Cubic MgLu3N from first principles

This crystal was built from MgSc3N (Pm-3m; itself a constructed crystal) by replacing Sc by Lu.

Structure relaxed by r2SCAN in the program VASP. Relaxed separately: PBEsol (VASP) and the machine-learned potential PET-OMAD-S.

Computing times, on virtual CPUs of a shared Intel Xeon server
Method | k-points | One run
r2SCAN (VASP) | 9×9×9 | 3.8 min on 1 CPU
PBEsol (VASP) | 9×9×9 | 2.1 min on 1 CPU
OFR2 (VASP) | 9×9×9 | 3 min on 1 CPU
HSE06 (VASP) | 8×8×8 | 37 min on 16 CPUs
PET-OMAD-S | n/a | under 1 s on 1 CPU
One run is the wall time to compute the 5-atom cell from scratch, at fixed geometry with those k-points, plus any analysis of its bands, orbitals and charges, which differs between methods. HSE06 (VASP) takes its exact exchange from every second k-point along each axis.

The thermal expansion is from quasi-harmonic theory to first order, for the perfect crystal. Against 74 measured crystals, r2SCAN's mean coefficient was typically 10% off, and one time in ten 30% or more. PBEsol's was no worse, at 9% and 21%. The phonons were computed in supercells, with k-meshes of their own and a smearing of 0.3 eV. The learned potential's expansion is only a rough guide: typically 10% off PBEsol's, and at times a third or more. A metal's electrons add a small part, which the learned potential leaves out. The heat capacity is that of harmonic phonons and any free electrons at the static lattice, with the work of expansion. Against 65 measured crystals, the heat capacity in r2SCAN or PBEsol was typically 1.5% off, and one time in ten 5% or more.

Method | Formation energy (eV/atom) | Volume per atom (Å³) | Mean linear thermal expansion coefficient at 300 K (10⁻⁶/K) | Heat capacity at constant pressure at 300 K (J/(K·mol of atoms))
r2SCAN | −0.839 | 21.23 | 8.00 | 23.6
PBEsol | −0.761 | 20.62 | 8.94 | 23.8
PET-OMAD-S | −0.754 | 20.33 | 8.14 | 23.1

It has no band gap in r2SCAN, and the states at the Fermi level are mainly Lu d. It has none in HSE06 either.

At 0 K, r2SCAN finds no imaginary vibration at the zone centre.

Cubic, Pm-3m (No. 221), with a = 4.735 Å
N 1b (1/2, 1/2, 1/2)
Mg 1a (0, 0, 0)
Lu 3c (0, 1/2, 1/2)